Relaxed crystal structures

HgIn (R-3m), relaxed in PBE:
{"group": "R-3m", "cell": {"a": 3.779, "c": 13.298}, "sites": [["Hg", "3a", 0, 0, 0], ["In", "3b", 0, 0, 0.5]]}

Pt2HgIn (I4/mmm), relaxed in PBE:
{"group": "I4/mmm", "cell": {"a": 4.249, "c": 7.994}, "sites": [["Hg", "2a", 0, 0, 0], ["In", "2b", 0, 0, 0.5], ["Pt", "4d", 0, 0.5, 0.25]]}

Pt2HgIn (P4/mmm), relaxed in PBE:
{"group": "P4/mmm", "cell": {"a": 3.023, "c": 7.939}, "sites": [["In", "1a", 0, 0, 0], ["Hg", "1b", 0, 0, 0.5], ["Pt", "2h", 0.5, 0.5, 0.2368]]}

HgInAs2 (I-42d), relaxed in PBE:
{"group": "I-42d", "cell": {"a": 6.208, "c": 12.195}, "sites": [["Hg", "4a", 0, 0, 0], ["In", "4b", 0, 0, 0.5], ["As", "8d", 0.2481, 0.25, 0.125]]}

HgInAsTe (R3m), relaxed in PBE:
{"group": "R3m", "cell": {"a": 4.507, "c": 22.516}, "sites": [["In", "3a", 0, 0, 0], ["Te", "3a", 0, 0, 0.1278], ["Hg", "3a", 0, 0, 0.5153], ["As", "3a", 0, 0, 0.6318]]}

HgInAsSe (R3m), relaxed in PBE:
{"group": "R3m", "cell": {"a": 4.397, "c": 21.594}, "sites": [["In", "3a", 0, 0, 0], ["Se", "3a", 0, 0, 0.1235], ["Hg", "3a", 0, 0, 0.5068], ["As", "3a", 0, 0, 0.6279]]}

Hg3In3As4Se2 (P-4m2), relaxed in PBE:
{"group": "P-4m2", "cell": {"a": 4.357, "c": 18.879}, "sites": [["In", "1a", 0, 0, 0], ["As", "2g", 0, 0.5, 0.0822], ["In", "2f", 0.5, 0.5, 0.1654], ["As", "2g", 0, 0.5, 0.7531], ["Hg", "2e", 0, 0, 0.3276], ["Se", "2g", 0, 0.5, 0.4154], ["Hg", "1c", 0.5, 0.5, 0.5]]}

Hg5In5As6Se4 (P-4m2), relaxed in PBE:
{"group": "P-4m2", "cell": {"a": 4.37, "c": 31.484}, "sites": [["Hg", "1a", 0, 0, 0], ["Se", "2g", 0, 0.5, 0.0505], ["Hg", "2f", 0.5, 0.5, 0.1028], ["As", "2g", 0, 0.5, 0.8493], ["In", "2e", 0, 0, 0.1985], ["Se", "2g", 0, 0.5, 0.2498], ["Hg", "2f", 0.5, 0.5, 0.3062], ["As", "2g", 0, 0.5, 0.6476], ["In", "2e", 0, 0, 0.4012], ["As", "2g", 0, 0.5, 0.4508], ["In", "1c", 0.5, 0.5, 0.5]]}

Hg5In5As6Se4 (C2), relaxed in PBE:
{"group": "C2", "cell": {"a": 6.196, "b": 31.287, "c": 6.207, "beta": 89.4}, "sites": [["Hg", "2a", 0, 0, 0], ["Hg", "2b", 0, 0.5001, 0.5], ["Hg", "2a", 0, 0.6102, 0], ["In", "2b", 0, 0.0999, 0.5], ["In", "2a", 0, 0.2008, 0], ["In", "2b", 0, 0.7001, 0.5], ["Hg", "2b", 0, 0.298, 0.5], ["In", "2a", 0, 0.8009, 0], ["In", "2a", 0, 0.3995, 0], ["Hg", "2b", 0, 0.8907, 0.5], ["Se", "4c", 0.2506, 0.0509, 0.2493], ["As", "4c", 0.2414, 0.1507, 0.7424], ["As", "4c", 0.2535, 0.2494, 0.2485], ["As", "4c", 0.2391, 0.3477, 0.7538], ["Se", "4c", 0.249, 0.4489, 0.2495]]}

Hg2In3As3Se2 (C2221), no spin, relaxed in PBE:
{"group": "C222_1", "cell": {"a": 6.244, "b": 30.892, "c": 6.248}, "sites": [["Hg", "4b", 0, 0.1389, 0.25], ["Hg", "4b", 0, 0.7496, 0.25], ["In", "4b", 0, 0.3499, 0.25], ["In", "4b", 0, 0.5489, 0.25], ["In", "4b", 0, 0.9498, 0.25], ["As", "4a", 0.7545, 0, 0], ["As", "8c", 0.2406, 0.401, 0.4929], ["Se", "8c", 0.2495, 0.1989, 0.5009]]}

HgInAsSe (P-4m2), relaxed in PBE:
{"group": "P-4m2", "cell": {"a": 4.428, "c": 24.839}, "sites": [["Se", "1a", 0, 0, 0], ["In", "2g", 0, 0.5, 0.0682], ["As", "2f", 0.5, 0.5, 0.1258], ["In", "2g", 0, 0.5, 0.8088], ["As", "2e", 0, 0, 0.2495], ["Hg", "2g", 0, 0.5, 0.3091], ["Se", "2f", 0.5, 0.5, 0.3739], ["Hg", "2g", 0, 0.5, 0.5631], ["Se", "1d", 0, 0, 0.5]]}

Hg5In5Sb6Te4 (P-4m2), relaxed in PBE:
{"group": "P-4m2", "cell": {"a": 4.675, "c": 33.498}, "sites": [["Hg", "1a", 0, 0, 0], ["Te", "2g", 0, 0.5, 0.0501], ["Hg", "2f", 0.5, 0.5, 0.1015], ["Sb", "2g", 0, 0.5, 0.8511], ["In", "2e", 0, 0, 0.1975], ["Te", "2g", 0, 0.5, 0.25], ["Hg", "2f", 0.5, 0.5, 0.3046], ["Sb", "2g", 0, 0.5, 0.6491], ["In", "2e", 0, 0, 0.4001], ["Sb", "2g", 0, 0.5, 0.4503], ["In", "1c", 0.5, 0.5, 0.5]]}
